Relaxed structures: I4/mmm La2BiO2(101) on Pmmn Ag3Sn(001)

4 cells of La2BiO2(101) on 4 of Ag3Sn(001), with [11-1] along [110]; the film is strained by +0.8% and −4.6% in the plane and +2.6% along its normal. The learned potential PET-MAD placed the film on the substrate, for up to three pairs of terminations. DFT then relaxed up to 6 Å on each side of the interface, with the rest of the substrate held and the rest of the film rigid, and the same atoms of each slab alone.

The interface (72 Ag, 12 Bi, 24 La, 24 O and 24 Sn atoms), relaxed in r2SCAN+rVV10:
156
Lattice="4.7635 6.0215 0 -9.527 12.0431 0 0 0 40.32" pbc="T T F"
Sn -2.381 6.023 6.847
Sn 2.383 6.023 6.847
Sn -7.144 12.044 6.847
Sn -2.381 12.044 6.847
Ag -2.38 3.011 7.08
Ag -7.143 9.032 7.08
Ag -2.38 9.032 7.08
Ag -7.143 15.054 7.08
Ag 0.004 1.472 7.723
Ag 0.002 4.548 7.726
Ag -4.76 7.494 7.723
Ag 0.004 7.494 7.723
Ag -4.762 10.569 7.726
Ag 0.002 10.57 7.726
Ag -4.76 13.515 7.723
Ag -4.762 16.591 7.726
Ag -2.381 4.544 9.477
Ag 2.382 4.544 9.477
Ag -2.381 7.495 9.475
Ag 2.383 7.495 9.475
Ag -7.145 10.565 9.477
Ag -2.381 10.565 9.477
Ag -7.144 13.517 9.475
Ag -2.381 13.517 9.475
Sn 0 3.009 10.333
Ag -0.002 6.021 10.277
Ag 4.762 6.021 10.277
Sn -4.764 9.031 10.333
Sn 0 9.031 10.333
Ag -4.765 12.042 10.277
Ag -0.002 12.042 10.277
Sn -4.764 15.052 10.333
Ag -2.382 3.011 12.083
Ag 2.382 3.011 12.083
Sn -2.382 6.021 12.057
Sn 2.382 6.022 12.057
Ag -7.145 9.032 12.083
Ag -2.382 9.032 12.083
Sn -7.145 12.043 12.057
Sn -2.382 12.043 12.057
Ag 0 1.505 12.929
Ag 0 4.517 12.929
Ag -4.763 7.526 12.929
Ag 0 7.526 12.929
Ag -4.763 10.538 12.929
Ag 0 10.538 12.929
Ag -4.763 13.548 12.929
Ag -4.763 16.56 12.929
Ag -2.382 4.516 14.614
Ag 2.382 4.516 14.614
Ag -2.382 7.527 14.614
Ag 2.382 7.528 14.614
Ag -7.145 10.537 14.614
Ag -2.382 10.537 14.614
Ag -7.145 13.549 14.614
Ag -2.382 13.549 14.614
Ag 0 0 15.46
Sn 0 3.011 15.485
Ag -4.763 6.022 15.46
Ag 0 6.021 15.46
Sn -4.763 9.032 15.485
Sn 0 9.032 15.485
Ag -4.763 12.043 15.46
Sn -4.763 15.054 15.485
Ag -2.335 3.022 17.294
Sn -2.332 6.025 17.271
Sn 2.386 5.979 17.259
Ag -2.37 9.057 17.308
Sn -7.171 12.047 17.273
Sn -2.42 12.062 17.283
Ag -2.417 15.03 17.311
Ag -7.166 15.024 17.411
Ag -4.723 7.524 17.952
Ag -0.005 10.565 17.989
Ag 0.002 1.494 18.149
Ag -4.773 10.523 18.119
Ag -4.833 13.487 18.147
Ag -4.789 16.518 18.109
Ag 0.064 4.572 18.165
Ag 0.018 7.578 18.156
Ag 2.357 7.472 19.735
Ag -2.354 7.533 19.807
Ag -7.181 10.512 19.782
Ag -2.21 4.651 19.87
Ag -2.402 10.527 19.884
Ag -2.487 13.449 19.879
Ag 2.395 4.442 20.013
Ag -7.211 13.536 20.05
Ag -4.769 6.06 20.46
Sn -4.932 8.843 20.456
Sn 0.258 9.316 20.519
Sn -4.752 15.027 20.643
Ag -4.791 17.982 20.649
Sn -0.099 2.955 20.685
Ag -4.833 12.013 20.658
Ag 0.138 5.989 20.79
Bi 2.738 6.874 22.536
Bi -1.334 8.035 22.482
Bi -7.296 11.487 22.54
Bi -4.053 10.088 22.888
O -3.772 6.039 23.608
O -2.537 13.639 23.648
O -0.207 4.5 23.709
O -6.138 15.153 23.683
La -2.41 4.253 23.807
La -1.221 11.846 23.795
La 1.192 2.725 23.944
La -4.753 13.39 23.926
La 0.456 6.152 25.195
La -6.614 9.197 25.209
La -5.455 16.78 25.176
La -3.116 7.617 25.265
O 1.817 4.318 25.626
O -1.806 5.746 25.627
O -5.363 7.275 25.628
O -4.112 14.92 25.621
Bi -1.428 2.038 26.526
Bi -0.308 9.59 26.465
Bi -3.566 11.013 26.533
Bi -7.184 12.54 26.543
O 0.273 5.686 27.569
O -3.301 7.163 27.605
O -6.846 8.71 27.581
O -5.657 16.254 27.56
La 1.592 3.785 27.905
La -1.993 5.255 27.928
La -0.812 12.807 27.94
La -4.361 14.351 27.906
La 4.568 5.857 29.084
La 0.995 7.363 29.084
La -2.577 8.868 29.084
La -6.15 10.373 29.084
O 2.302 5.469 29.536
O -1.27 6.974 29.536
O -4.843 8.48 29.536
O -3.652 16.007 29.536
Bi -0.811 3.201 30.872
Bi 0.38 10.728 30.872
Bi -3.192 12.234 30.872
Bi -6.765 13.739 30.872
O 0.777 6.833 31.478
O -2.795 8.339 31.478
O -6.368 9.844 31.478
O -5.177 17.371 31.478
La 2.086 4.953 31.773
La -1.487 6.458 31.773
La -5.059 7.964 31.773
La -3.868 15.491 31.773
La 0.209 0.764 33.059
La 1.4 8.291 33.059
La -2.172 9.796 33.059
La -5.745 11.302 33.059
O 2.765 6.54 33.501
O -0.808 8.045 33.501
O -4.38 9.55 33.501
O -7.953 11.056 33.501

The strained slab of I4/mmm La2BiO2(101) alone (12 Bi, 24 La and 24 O atoms), relaxed in r2SCAN+rVV10:
60
Lattice="4.7635 6.0215 0 -9.527 12.0431 0 0 0 24" pbc="T T F"
Bi 3.02 7.295 6.941
Bi -0.55 8.799 6.941
Bi -4.123 10.305 6.942
Bi -7.695 11.81 6.942
O -0.19 4.819 7.085
O -3.762 6.325 7.085
O -2.571 13.851 7.085
O -6.144 15.357 7.085
La 1.165 3.049 7.326
La -2.407 4.555 7.325
La -1.216 12.081 7.326
La -4.788 13.588 7.324
La 0.423 6.227 8.845
La -3.149 7.733 8.845
La -6.722 9.238 8.845
La -5.531 16.765 8.845
O 1.71 4.301 9.22
O -1.863 5.807 9.22
O -5.435 7.312 9.22
O -4.245 14.839 9.219
Bi -1.41 2.057 9.938
Bi -0.217 9.583 9.938
Bi -3.789 11.089 9.938
Bi -7.364 12.595 9.938
O 0.188 5.676 11.185
O -3.385 7.181 11.185
O -2.194 14.708 11.185
O -5.767 16.214 11.185
La 1.487 3.77 11.493
La -2.086 5.275 11.493
La -0.895 12.802 11.494
La -4.468 14.307 11.493
La 4.474 5.855 12.632
La 0.901 7.361 12.632
La -2.672 8.866 12.632
La -6.244 10.371 12.632
O 2.208 5.467 13.085
O -1.365 6.972 13.085
O -4.937 8.478 13.085
O -3.746 16.005 13.085
Bi -0.905 3.2 14.421
Bi 0.286 10.726 14.421
Bi -3.287 12.232 14.421
Bi -6.859 13.737 14.421
O 0.683 6.831 15.027
O -2.889 8.337 15.027
O -6.462 9.842 15.027
O -5.271 17.369 15.027
La 1.992 4.951 15.321
La -1.581 6.456 15.321
La -5.154 7.962 15.321
La -3.963 15.489 15.321
La 0.115 0.762 16.608
La 1.306 8.289 16.608
La -2.266 9.794 16.608
La -5.839 11.3 16.608
O 2.671 6.538 17.05
O -0.902 8.043 17.05
O -4.475 9.548 17.05
O -8.047 11.054 17.05

The interface (72 Ag, 12 Bi, 24 La, 24 O and 24 Sn atoms), relaxed in r2SCAN+rVV10:
156
Lattice="4.7635 6.0215 0 -9.527 12.0431 0 0 0 40.32" pbc="T T F"
Sn -2.381 6.023 7.2
Sn 2.383 6.023 7.2
Sn -7.144 12.044 7.2
Sn -2.381 12.044 7.2
Ag -2.38 3.011 7.433
Ag -7.143 9.032 7.433
Ag -2.38 9.032 7.433
Ag -7.143 15.054 7.433
Ag 0.004 1.472 8.075
Ag 0.002 4.548 8.079
Ag -4.76 7.494 8.075
Ag 0.004 7.494 8.075
Ag -4.762 10.569 8.079
Ag 0.002 10.57 8.079
Ag -4.76 13.515 8.075
Ag -4.762 16.591 8.079
Ag -2.381 4.544 9.83
Ag 2.382 4.544 9.83
Ag -2.381 7.495 9.828
Ag 2.383 7.495 9.828
Ag -7.145 10.565 9.83
Ag -2.381 10.565 9.83
Ag -7.144 13.517 9.828
Ag -2.381 13.517 9.828
Ag -0.002 6.021 10.63
Ag 4.762 6.021 10.63
Ag -4.765 12.042 10.63
Ag -0.002 12.042 10.63
Sn 0 3.009 10.686
Sn -4.764 9.031 10.686
Sn 0 9.031 10.686
Sn -4.764 15.052 10.686
Ag -2.382 3.011 12.436
Ag 2.382 3.011 12.436
Sn -2.382 6.021 12.41
Sn 2.382 6.022 12.41
Ag -7.145 9.032 12.436
Ag -2.382 9.032 12.436
Sn -7.145 12.043 12.41
Sn -2.382 12.043 12.41
Ag 0 1.505 13.282
Ag 0 4.517 13.282
Ag -4.763 7.526 13.282
Ag 0 7.526 13.282
Ag -4.763 10.538 13.282
Ag 0 10.538 13.282
Ag -4.763 13.548 13.282
Ag -4.763 16.56 13.282
Ag -2.382 4.516 14.966
Ag 2.382 4.516 14.966
Ag -2.382 7.527 14.966
Ag 2.382 7.528 14.966
Ag -7.145 10.537 14.966
Ag -2.382 10.537 14.966
Ag -7.145 13.549 14.966
Ag -2.382 13.549 14.966
Ag 0 0 15.813
Sn 0 3.011 15.838
Ag -4.763 6.022 15.813
Ag 0 6.021 15.813
Sn -4.763 9.032 15.838
Sn 0 9.032 15.838
Ag -4.763 12.043 15.813
Sn -4.763 15.054 15.838
Ag 2.388 3.061 17.631
Ag -2.389 8.982 17.579
Ag -2.387 15.003 17.588
Ag -2.369 3.036 17.689
Sn -2.353 5.968 17.724
Sn 2.437 6.064 17.724
Sn -2.431 12.018 17.661
Sn -7.19 12.086 17.695
Ag -4.771 7.463 18.349
Ag 0.023 7.555 18.374
Ag -4.791 10.522 18.428
Ag 0.003 10.521 18.367
Ag 0.018 1.694 18.534
Ag 0.047 4.512 18.524
Ag -4.784 13.591 18.538
Ag -4.771 16.448 18.467
Ag -7.171 10.4 20.093
Ag -2.424 10.462 20.121
Ag -2.364 7.511 20.215
Ag -2.49 13.476 20.271
Ag -7.064 13.757 20.258
Ag -2.324 4.511 20.437
Ag 2.517 4.607 20.375
Ag 2.471 7.619 20.357
Ag -9.324 12.089 20.681
Ag 0.046 6.094 20.817
Sn -4.886 8.846 20.768
Ag -4.808 12.017 20.904
Ag -0.016 12.012 20.878
Sn -0.058 9.153 20.97
Sn 0.158 3.227 21.333
Sn -4.721 15.011 21.426
O -0.631 9.197 23.112
O -4.275 10.928 23.133
O -7.935 12.236 23.21
O 2.738 7.547 23.349
La -2.942 9.088 23.411
La -6.534 10.519 23.44
La 4.159 5.826 23.643
La 0.593 7.275 23.722
La -3.583 12.537 24.648
La -7.202 13.954 24.635
La -1.242 3.307 24.694
La 0.031 10.926 24.696
O -2.213 10.659 24.978
O -5.827 12.156 25.024
O 0.099 1.511 25.116
O 1.264 9.038 25.118
Bi -2.082 6.821 25.98
Bi -5.342 8.248 25.954
Bi 1.693 5.182 26.115
Bi -4.015 15.733 26.089
O -3.769 11.972 26.944
O -1.436 2.881 27.014
O -0.225 10.442 26.977
O -7.359 13.463 26.974
La -0.089 1.013 27.433
La -2.482 10.104 27.361
La -6.042 11.608 27.358
La 1.076 8.541 27.45
La -0.72 4.539 28.671
La -4.293 6.045 28.671
La -3.102 13.571 28.671
La -6.675 15.077 28.671
O 0.585 2.641 28.951
O -2.988 4.147 28.951
O -1.797 11.674 28.951
O -5.37 13.179 28.951
Bi 2.19 6.272 30.25
Bi -1.383 7.778 30.25
Bi -4.955 9.283 30.25
Bi -8.528 10.788 30.25
O -0.952 3.988 30.94
O 0.239 11.515 30.94
O -3.333 13.02 30.94
O -6.906 14.526 30.94
La 0.335 2.067 31.297
La 1.526 9.594 31.297
La -2.046 11.1 31.297
La -5.619 12.605 31.297
La -0.408 5.245 32.843
La -3.98 6.75 32.843
La -2.79 14.277 32.843
La -6.362 15.783 32.843
O 0.945 3.463 33.064
O -2.628 4.968 33.064
O -1.437 12.495 33.064
O -5.009 14 33.064
Bi 2.509 7.037 33.204
Bi -1.064 8.542 33.204
Bi -4.636 10.047 33.204
Bi -8.209 11.553 33.204

The strained slab of I4/mmm La2BiO2(101) alone (12 Bi, 24 La and 24 O atoms), relaxed in r2SCAN+rVV10:
60
Lattice="4.7635 6.0215 0 -9.527 12.0431 0 0 0 24" pbc="T T F"
O 2.888 7.825 6.981
O -0.684 9.33 6.981
O -4.257 10.836 6.981
O -7.83 12.341 6.981
La 4.247 6.058 7.43
La 0.675 7.564 7.43
La -2.898 9.069 7.43
La -6.471 10.575 7.43
La -1.177 3.442 8.662
La 0.014 10.969 8.662
La -3.558 12.475 8.662
La -7.131 13.98 8.662
O 0.134 1.565 8.961
O 1.325 9.092 8.961
O -2.248 10.597 8.961
O -5.82 12.102 8.961
Bi 1.736 5.222 9.742
Bi -1.836 6.728 9.742
Bi -5.409 8.233 9.742
Bi -4.218 15.76 9.742
O -1.417 2.866 10.876
O -0.227 10.393 10.876
O -3.799 11.899 10.876
O -7.372 13.404 10.876
La -0.11 0.98 11.32
La 1.08 8.507 11.32
La -2.492 10.013 11.32
La -6.065 11.518 11.32
La -0.703 4.554 12.511
La -4.275 6.059 12.511
La -3.084 13.586 12.511
La -6.657 15.091 12.511
O 0.602 2.656 12.791
O -2.97 4.161 12.791
O -1.78 11.688 12.791
O -5.352 13.194 12.791
Bi 2.207 6.287 14.09
Bi -1.365 7.792 14.09
Bi -4.938 9.297 14.09
Bi -8.511 10.803 14.09
O -0.934 4.003 14.78
O 0.257 11.529 14.78
O -3.316 13.035 14.78
O -6.888 14.54 14.78
La 0.353 2.082 15.137
La 1.544 9.609 15.137
La -2.029 11.114 15.137
La -5.601 12.62 15.137
La -0.39 5.259 16.683
La -3.963 6.765 16.683
La -2.772 14.292 16.683
La -6.344 15.797 16.683
O 0.963 3.477 16.904
O -2.61 4.982 16.904
O -1.419 12.509 16.904
O -4.992 14.015 16.904
Bi 2.526 7.051 17.044
Bi -1.046 8.557 17.044
Bi -4.619 10.062 17.044
Bi -8.192 11.567 17.044
